Relaxed structures from a DFT study of these cases:
- tricarbonyl(cycloheptatriene)molybdenum adsorbed on a full inhibitor layer of acetylacetone (enol) (bound by Hacac → C5H7O2* + ½ H2; 2.7 per nm²) on bare W(110)
- the reaction Mo(cht)(CO)3 → Mo(cht)(CO)2* + CO* (Mo(cht)(CO)3 = tricarbonyl(cycloheptatriene)molybdenum) at a full inhibitor layer of acetylacetone (enol) (bound by Hacac → C5H7O2* + ½ H2; 2.7 per nm²) on bare W(110)
- the reaction [C5H7O2]* + Mo(cht)(CO)3 → [C5H7O2]Mo(cht)(CO)2* + CO (Mo(cht)(CO)3 = tricarbonyl(cycloheptatriene)molybdenum) at a full inhibitor layer of acetylacetone (enol) (bound by Hacac → C5H7O2* + ½ H2; 2.7 per nm²) on bare W(110)
- the reaction Mo(cht)(CO)3 → C10H7MoO3* + H* (by C-H scission; Mo(cht)(CO)3 = tricarbonyl(cycloheptatriene)molybdenum) at a full inhibitor layer of acetylacetone (enol) (bound by Hacac → C5H7O2* + ½ H2; 2.7 per nm²) on bare W(110)
- tricarbonyl(cycloheptatriene)molybdenum adsorbed on a full inhibitor layer of acetylacetone (enol) (bound by Hacac → C5H7O2* + ½ H2; 2.7 per nm²), less one molecule per cell, on bare W(110)
- the reaction Mo(cht)(CO)3 → C10H7MoO3* + H* (by C-H scission; Mo(cht)(CO)3 = tricarbonyl(cycloheptatriene)molybdenum) at a full inhibitor layer of acetylacetone (enol) (bound by Hacac → C5H7O2* + ½ H2; 2.7 per nm²), less one molecule per cell, on bare W(110)

They can include metastable forms and reference structures, such as a clean host or a free molecule. Learned potentials proposed many of the starting structures, and made any amorphous part.

A slab (C30H36MoO11W84), relaxed in r2SCAN+rVV10 with the first 42 atoms held:
162
Lattice="12.9382 0 0 -5.9863 11.47 0 0 0 30" pbc="T T F"
W 3.862 0.273 6
W 11.586 0.819 6
W 6.373 1.365 6
W 1.159 1.912 6
W 8.883 2.458 6
W 3.669 3.004 6
W -1.545 3.55 6
W 6.179 4.096 6
W 0.965 4.643 6
W 8.69 5.189 6
W 3.476 5.735 6
W -1.738 6.281 6
W 5.986 6.827 6
W 0.772 7.374 6
W 8.497 7.92 6
W 3.283 8.466 6
W -1.931 9.012 6
W 5.793 9.558 6
W 0.579 10.104 6
W -4.635 10.651 6
W 3.09 11.197 6
W 0 0 8.235
W 7.724 0.546 8.235
W 2.51 1.092 8.235
W 10.235 1.639 8.235
W 5.021 2.185 8.235
W -0.193 2.731 8.235
W 7.531 3.277 8.235
W 2.317 3.823 8.235
W 10.042 4.37 8.235
W 4.828 4.916 8.235
W -0.386 5.462 8.235
W 7.338 6.008 8.235
W 2.124 6.554 8.235
W -3.09 7.101 8.235
W 4.635 7.647 8.235
W -0.579 8.193 8.235
W 7.145 8.739 8.235
W 1.931 9.285 8.235
W -3.283 9.832 8.235
W 4.441 10.378 8.235
W -0.772 10.924 8.235
W 8.667 5.183 10.45
W 0.759 7.39 10.444
W 3.281 8.452 10.445
W 0.568 10.118 10.442
W 3.861 0.263 10.486
W 11.591 0.82 10.46
W 6.381 1.36 10.485
W 1.15 1.893 10.487
W 8.862 2.462 10.481
W 3.658 3.003 10.47
W -1.544 3.534 10.498
W 6.173 4.07 10.472
W 0.943 4.657 10.455
W 3.473 5.721 10.501
W -1.753 6.266 10.458
W 5.984 6.828 10.465
W 8.516 7.928 10.498
W -1.921 9.002 10.455
W 5.78 9.565 10.458
W -4.639 10.632 10.526
W 3.097 11.183 10.468
W 2.501 1.036 12.59
W -0.392 5.478 12.634
W 7.368 5.951 12.579
W -0.558 8.184 12.574
W 4.428 10.309 12.599
W -0.757 10.921 12.646
W 7.777 0.517 12.651
W 10.231 1.593 12.669
W 5.008 2.132 12.736
W -0.112 2.801 12.705
W 7.521 3.235 12.705
W 2.276 3.797 12.692
W 9.999 4.387 12.657
W 4.92 4.922 12.665
W 2.089 6.553 12.655
W -3.09 7.106 12.678
W 4.666 7.585 12.694
W 7.058 8.691 12.661
W 1.916 9.304 12.706
W -3.142 9.801 12.741
W 6.874 11.386 12.845
O 12.025 1.551 14.115
O 4.176 3.685 14.138
O -3.684 11.187 14.227
O 7.675 1.829 14.321
O -0.484 4.225 14.312
O 4.693 6.281 14.316
O -3.546 8.428 14.313
C 2.395 9.993 14.483
C 6.337 2.147 14.633
C 2.446 5.292 14.553
C 3.329 6.485 14.614
C 5.415 0.952 14.722
C 10.745 1.735 14.735
C 10.301 3.128 14.67
C 2.894 3.895 14.735
C -1.856 4.358 14.659
C 8.017 8.423 14.671
C 7.402 9.716 14.838
C -5.003 11.075 14.774
H 4.363 1.266 14.861
H 1.534 5.443 15.129
H 9.363 3.235 15.208
H 7.93 6.35 15.242
H 6.486 9.66 15.419
H 6.629 4.118 15.501
H -1.604 6.29 15.574
C 7.656 7.336 15.644
O 2.622 10.23 15.636
H -2.242 10.535 15.698
C 5.675 0.018 15.808
H 0.841 1.488 15.814
C 6.33 3.11 15.802
C -2.024 5.308 15.813
H 6.583 7.333 15.839
H 3.858 8.18 15.796
H 4.795 11.371 15.832
C 3.208 7.308 15.854
H -0.869 9.447 15.922
C 0.862 0.422 16.028
C 10.509 0.949 15.967
H 2.186 7.646 15.999
H 2.967 2.21 16.072
C 2.715 3.271 16.077
H 9.859 5.435 16.054
H 9.447 0.993 16.198
C -1.284 10.421 16.195
H 5.352 3.175 16.269
H 1.673 3.375 16.381
O 6.703 0.185 16.499
H 7.045 2.735 16.541
H -0.042 0.16 16.571
H 8.193 7.473 16.592
H 1.714 0.205 16.683
H -1.508 4.92 16.7
H 3.514 6.714 16.725
H 11.062 1.359 16.82
H 3.333 3.779 16.827
H -1.397 10.426 17.282
C 1.017 8.807 17.765
Mo 2.011 10.444 17.753
O 0.373 7.845 17.918
H 8.802 2.148 18.194
C 3.644 9.504 18.224
O 4.653 8.984 18.464
H 6.67 1.383 18.709
C 8.775 1.279 18.845
C 7.494 0.808 19.12
H 10.831 1.682 19.247
C 10.029 0.997 19.511
C 1.166 11.029 19.709
H 0.122 10.792 19.877
C 2.194 10.092 20.04
H 1.806 9.115 20.317
C 10.319 0.045 20.412
H 11.326 0.02 20.817
C 3.423 10.43 20.874
H 4.018 9.52 21.002
H 3.051 10.666 21.882

A slab (C29H36MoO10W84), relaxed in r2SCAN+rVV10 with the first 42 atoms held:
160
Lattice="12.9382 0 0 -5.9863 11.47 0 0 0 30" pbc="T T F"
W 3.862 0.273 6
W 11.586 0.819 6
W 6.373 1.365 6
W 1.159 1.912 6
W 8.883 2.458 6
W 3.669 3.004 6
W -1.545 3.55 6
W 6.179 4.096 6
W 0.965 4.643 6
W 8.69 5.189 6
W 3.476 5.735 6
W -1.738 6.281 6
W 5.986 6.827 6
W 0.772 7.374 6
W 8.497 7.92 6
W 3.283 8.466 6
W -1.931 9.012 6
W 5.793 9.558 6
W 0.579 10.104 6
W -4.635 10.651 6
W 3.09 11.197 6
W 0 0 8.235
W 7.724 0.546 8.235
W 2.51 1.092 8.235
W 10.235 1.639 8.235
W 5.021 2.185 8.235
W -0.193 2.731 8.235
W 7.531 3.277 8.235
W 2.317 3.823 8.235
W 10.042 4.37 8.235
W 4.828 4.916 8.235
W -0.386 5.462 8.235
W 7.338 6.008 8.235
W 2.124 6.554 8.235
W -3.09 7.101 8.235
W 4.635 7.647 8.235
W -0.579 8.193 8.235
W 7.145 8.739 8.235
W 1.931 9.285 8.235
W -3.283 9.832 8.235
W 4.441 10.378 8.235
W -0.772 10.924 8.235
W 0.749 7.371 10.426
W 5.779 9.562 10.448
W 3.863 0.266 10.49
W 11.596 0.823 10.454
W 6.375 1.353 10.492
W 1.152 1.894 10.494
W 8.862 2.465 10.475
W 3.654 3.003 10.475
W -1.544 3.535 10.496
W 6.17 4.069 10.484
W 0.942 4.644 10.459
W 8.669 5.19 10.451
W 3.475 5.718 10.501
W -1.753 6.261 10.465
W 5.981 6.83 10.468
W 8.52 7.928 10.503
W 3.27 8.457 10.45
W -1.916 9.004 10.461
W 0.59 10.111 10.459
W -4.638 10.631 10.524
W 3.105 11.195 10.45
W 7.782 0.49 12.646
W 2.511 1.033 12.604
W 10.219 1.606 12.65
W -0.387 5.475 12.629
W 7.361 5.958 12.585
W 2.082 6.547 12.628
W -0.544 8.189 12.564
W 1.931 9.3 12.602
W 4.402 10.297 12.568
W -0.13 2.787 12.723
W 7.548 3.246 12.666
W 2.273 3.794 12.713
W 9.987 4.376 12.675
W 4.915 4.941 12.683
W -3.087 7.105 12.685
W 4.65 7.603 12.71
W 7.05 8.703 12.664
W -3.137 9.81 12.735
W -0.724 10.92 12.684
W 4.986 2.142 12.776
W 6.88 11.39 12.824
O 11.983 1.501 14.124
O 4.156 3.713 14.15
O 7.619 1.816 14.268
O -0.589 4.204 14.292
O 4.65 6.341 14.349
O -3.557 8.444 14.304
O -3.614 11.199 14.26
C 6.267 2.043 14.64
C 2.421 5.338 14.585
C 3.273 6.553 14.594
C 10.692 1.661 14.727
C 10.251 3.04 14.746
C -1.957 4.296 14.691
C 8.003 8.461 14.658
C -4.954 11.12 14.743
C 5.443 0.786 14.754
C 2.876 3.942 14.763
C 7.405 9.777 14.8
H 4.391 1.031 14.977
H 1.505 5.481 15.156
H 9.297 3.127 15.259
H 7.898 6.408 15.29
H 6.497 9.743 15.395
H 6.526 4.013 15.506
H 3.635 8.438 15.534
H 4.635 11.151 15.512
H -1.739 6.242 15.577
H -2.103 10.285 15.624
H 0.91 1.55 15.744
C 7.637 7.407 15.665
C 3.061 7.527 15.715
C 10.327 0.696 15.797
C 6.272 2.993 15.814
C -2.114 5.25 15.843
H 2.008 7.796 15.79
C -0.181 11.268 15.788
H 9.242 0.694 15.923
H 6.565 7.422 15.863
C 0.862 0.489 15.977
H 2.996 2.266 16.101
C 2.724 3.322 16.11
H 9.773 5.342 16.118
H -0.737 9.244 16.09
C -1.184 10.235 16.199
H 5.31 3.025 16.316
H 1.686 3.409 16.431
O 0.899 11.346 16.414
H -0.093 0.282 16.455
H 7.032 2.643 16.519
H 8.18 7.566 16.606
H 1.657 0.242 16.692
H -1.555 4.89 16.715
H 3.379 7.1 16.673
H 10.786 0.937 16.763
H 3.345 3.846 16.846
H -1.391 10.363 17.268
O 4.385 9.653 17.717
C 3.281 9.995 17.852
O 0.696 7.585 17.957
C 1.014 8.701 18.091
H 6.115 1.891 18.277
Mo 1.478 10.547 18.38
H 8.423 2.225 18.539
C 6.614 1.266 19.01
C 7.966 1.457 19.154
H 4.714 0.333 19.321
C 5.768 0.251 19.56
H 9.846 1.083 20.069
C 8.797 0.851 20.254
C 0.163 10.576 20.289
C 2.655 10.812 20.283
H -0.64 9.886 20.525
H 3.567 10.256 20.475
C 1.469 10.138 20.626
H 1.541 9.13 21.019
H 8.54 1.291 21.228

A slab (C25H29MoO9W84), relaxed in r2SCAN+rVV10 with the first 42 atoms held:
148
Lattice="12.9382 0 0 -5.9863 11.47 0 0 0 25" pbc="T T F"
W 3.862 0.273 6
W 11.586 0.819 6
W 6.373 1.365 6
W 1.159 1.912 6
W 8.883 2.458 6
W 3.669 3.004 6
W -1.545 3.55 6
W 6.179 4.096 6
W 0.965 4.643 6
W 8.69 5.189 6
W 3.476 5.735 6
W -1.738 6.281 6
W 5.986 6.827 6
W 0.772 7.374 6
W 8.497 7.92 6
W 3.283 8.466 6
W -1.931 9.012 6
W 5.793 9.558 6
W 0.579 10.104 6
W -4.635 10.651 6
W 3.09 11.197 6
W 0 0 8.235
W 7.724 0.546 8.235
W 2.51 1.092 8.235
W 10.235 1.639 8.235
W 5.021 2.185 8.235
W -0.193 2.731 8.235
W 7.531 3.277 8.235
W 2.317 3.823 8.235
W 10.042 4.37 8.235
W 4.828 4.916 8.235
W -0.386 5.462 8.235
W 7.338 6.008 8.235
W 2.124 6.554 8.235
W -3.09 7.101 8.235
W 4.635 7.647 8.235
W -0.579 8.193 8.235
W 7.145 8.739 8.235
W 1.931 9.285 8.235
W -3.283 9.832 8.235
W 4.441 10.378 8.235
W -0.772 10.924 8.235
W 8.667 5.2 10.431
W 3.504 5.709 10.441
W 5.998 6.81 10.45
W -1.92 9.001 10.431
W 5.784 9.567 10.438
W 3.84 0.278 10.452
W 11.582 0.824 10.471
W 6.373 1.346 10.504
W 1.146 1.896 10.499
W 8.859 2.467 10.46
W 3.658 2.996 10.469
W -1.534 3.553 10.517
W 6.167 4.076 10.484
W 0.959 4.626 10.474
W -1.742 6.272 10.488
W 0.763 7.37 10.461
W 8.506 7.928 10.483
W 3.287 8.464 10.467
W 0.605 10.104 10.498
W -4.64 10.639 10.506
W 3.089 11.197 10.475
W 2.127 6.465 12.535
W 2.561 1.063 12.635
W 7.545 3.303 12.619
W 9.972 4.412 12.634
W 7.266 5.986 12.615
W -3.173 7.099 12.634
W -0.541 8.149 12.648
W 4.445 10.363 12.621
W -0.791 10.845 12.624
W 10.187 1.634 12.692
W 5.003 2.117 12.717
W -0.158 2.82 12.739
W 2.326 3.764 12.677
W 4.799 4.971 12.694
W 4.652 7.658 12.653
W 7.091 8.737 12.658
W -3.146 9.793 12.672
W 7.844 0.532 12.758
W -0.367 5.449 12.782
W 1.878 9.226 12.809
W 6.951 11.424 12.782
C 1.093 7.465 14.078
O 11.994 1.545 14.162
O 7.322 1.976 14.206
O -3.541 8.472 14.272
C 4.102 8.929 14.317
O -3.407 11.181 14.256
O -0.593 4.172 14.412
O -0.196 7.044 14.404
O 1.389 10.738 14.356
C 5.351 0.632 14.619
C 10.178 3.101 14.583
C 8.027 8.567 14.643
C 7.455 9.931 14.649
C 5.971 1.968 14.707
C -1.974 4.349 14.66
H 4.894 4.4 14.69
O 4.427 10.111 14.715
C 0.001 10.776 14.68
C -4.767 11.23 14.656
C 10.697 1.73 14.759
H 3.063 3.027 14.756
Mo 3 7.357 15.016
H 9.234 3.172 15.12
C 4.003 4.909 15.132
H 4.403 0.6 15.151
C 2.892 3.994 15.27
H 6.549 9.967 15.251
H 7.829 6.62 15.544
H -1.835 6.219 15.745
H 1.68 1.469 15.849
C 7.685 7.674 15.8
H -0.049 8.9 15.758
C -0.428 9.916 15.837
C 1.139 0.528 15.946
H 1.047 3.28 15.925
C -2.254 5.219 15.858
H -1.519 9.869 15.853
H 6.387 3.63 16.004
C 1.755 4.094 15.987
H 9.605 5.308 15.989
C 10.479 1.099 16.096
C 5.96 2.624 16.059
C 4.441 5.884 16.079
H 5.497 6.122 16.068
H 6.644 7.827 16.084
H 10.904 0.104 16.155
H 0.115 0.739 16.242
C 2.543 8.897 16.172
H 9.405 1.003 16.27
H 4.95 2.694 16.463
H 0.329 5.532 16.482
H 8.326 7.91 16.66
H -4.366 11.414 16.74
H 6.57 2.032 16.752
H -1.837 4.76 16.764
C 1.323 5.225 16.828
H -0.078 10.347 16.781
H 10.904 1.731 16.885
O 2.436 9.752 16.929
C 2.186 6.445 16.98
C 3.617 6.505 17.035
H 1.71 7.145 17.661
H 4.096 7.193 17.725
H 1.144 4.819 17.839

A slab (C25H29MoO9W84), relaxed in r2SCAN+rVV10 with the first 42 atoms held:
148
Lattice="12.9382 0 0 -5.9863 11.47 0 0 0 25" pbc="T T F"
W 3.862 0.273 6
W 11.586 0.819 6
W 6.373 1.365 6
W 1.159 1.912 6
W 8.883 2.458 6
W 3.669 3.004 6
W -1.545 3.55 6
W 6.179 4.096 6
W 0.965 4.643 6
W 8.69 5.189 6
W 3.476 5.735 6
W -1.738 6.281 6
W 5.986 6.827 6
W 0.772 7.374 6
W 8.497 7.92 6
W 3.283 8.466 6
W -1.931 9.012 6
W 5.793 9.558 6
W 0.579 10.104 6
W -4.635 10.651 6
W 3.09 11.197 6
W 0 0 8.235
W 7.724 0.546 8.235
W 2.51 1.092 8.235
W 10.235 1.639 8.235
W 5.021 2.185 8.235
W -0.193 2.731 8.235
W 7.531 3.277 8.235
W 2.317 3.823 8.235
W 10.042 4.37 8.235
W 4.828 4.916 8.235
W -0.386 5.462 8.235
W 7.338 6.008 8.235
W 2.124 6.554 8.235
W -3.09 7.101 8.235
W 4.635 7.647 8.235
W -0.579 8.193 8.235
W 7.145 8.739 8.235
W 1.931 9.285 8.235
W -3.283 9.832 8.235
W 4.441 10.378 8.235
W -0.772 10.924 8.235
W 8.672 5.205 10.421
W 3.504 5.713 10.441
W 5.992 6.815 10.446
W -1.926 9.003 10.43
W 5.784 9.566 10.441
W 3.844 0.276 10.458
W 11.576 0.825 10.466
W 6.368 1.341 10.513
W 1.144 1.887 10.492
W 8.856 2.47 10.459
W 3.667 3.006 10.465
W -1.536 3.55 10.51
W 6.165 4.065 10.484
W 0.966 4.639 10.488
W -1.742 6.278 10.48
W 0.762 7.373 10.469
W 8.509 7.936 10.478
W 3.282 8.457 10.494
W 0.602 10.102 10.494
W -4.644 10.636 10.514
W 3.084 11.197 10.476
W 2.568 1.063 12.625
W 7.567 3.298 12.597
W 9.98 4.417 12.633
W 7.321 5.996 12.562
W 2.16 6.444 12.628
W -3.166 7.108 12.634
W -0.551 8.146 12.638
W 4.446 10.392 12.618
W -0.792 10.813 12.631
W 10.171 1.655 12.701
W -0.176 2.79 12.698
W 2.312 3.749 12.652
W 4.84 4.925 12.714
W 4.644 7.7 12.672
W 7.085 8.72 12.667
W -3.147 9.797 12.693
W 7.827 0.543 12.762
W 4.987 2.08 12.772
W -0.401 5.445 12.78
W 1.871 9.229 12.83
W 6.935 11.414 12.798
H 5.12 3.541 13.843
O 11.953 1.537 14.138
C 1.066 7.529 14.093
O 7.235 1.978 14.217
O -3.495 11.192 14.246
C 3.098 5.178 14.303
O -3.52 8.467 14.287
C 3.99 9.045 14.315
O -0.495 4.136 14.402
O -0.234 7.056 14.375
O 1.389 10.735 14.359
H 2.077 3.17 14.543
H 5.354 5.699 14.501
C 10.223 3.165 14.574
C 5.34 0.567 14.714
C -1.853 4.363 14.673
C 8.048 8.536 14.657
C 7.446 9.866 14.72
O 4.381 10.213 14.706
C -0.003 10.724 14.692
C -4.854 11.196 14.681
C 10.669 1.766 14.763
C 5.93 1.883 14.775
C 2.318 4.177 15.035
C 4.297 5.708 14.962
Mo 2.955 7.468 15.024
H 9.293 3.294 15.124
H 4.388 0.52 15.236
H 6.522 9.867 15.295
H 7.885 6.527 15.422
C 7.694 7.558 15.74
H 1.361 1.562 15.755
H 6.17 3.715 15.847
H -1.607 6.196 15.805
H 0.023 8.852 15.781
C 1.033 0.539 15.94
C -2.071 5.216 15.897
H -1.473 9.778 15.904
C -0.385 9.855 15.86
C 5.78 2.707 16.015
H 6.638 7.662 15.983
C 10.451 1.174 16.116
H 9.799 5.345 16.068
H 10.814 0.155 16.185
H 0.017 0.567 16.323
H 9.377 1.148 16.314
H 4.727 2.792 16.291
C 1.811 4.209 16.27
C 4.293 6.128 16.314
C 2.627 8.888 16.4
H 1.171 3.391 16.582
H 8.288 7.756 16.642
H 1.685 0.101 16.705
H 5.216 6.514 16.731
H 6.329 2.253 16.848
H -1.641 4.707 16.77
H -0.022 10.303 16.792
H 10.929 1.795 16.884
C 3.053 6.337 17.012
O 2.541 9.692 17.218
C 2 5.287 17.271
H 1.03 5.773 17.45
H 3.19 6.952 17.898
H 2.247 4.803 18.229
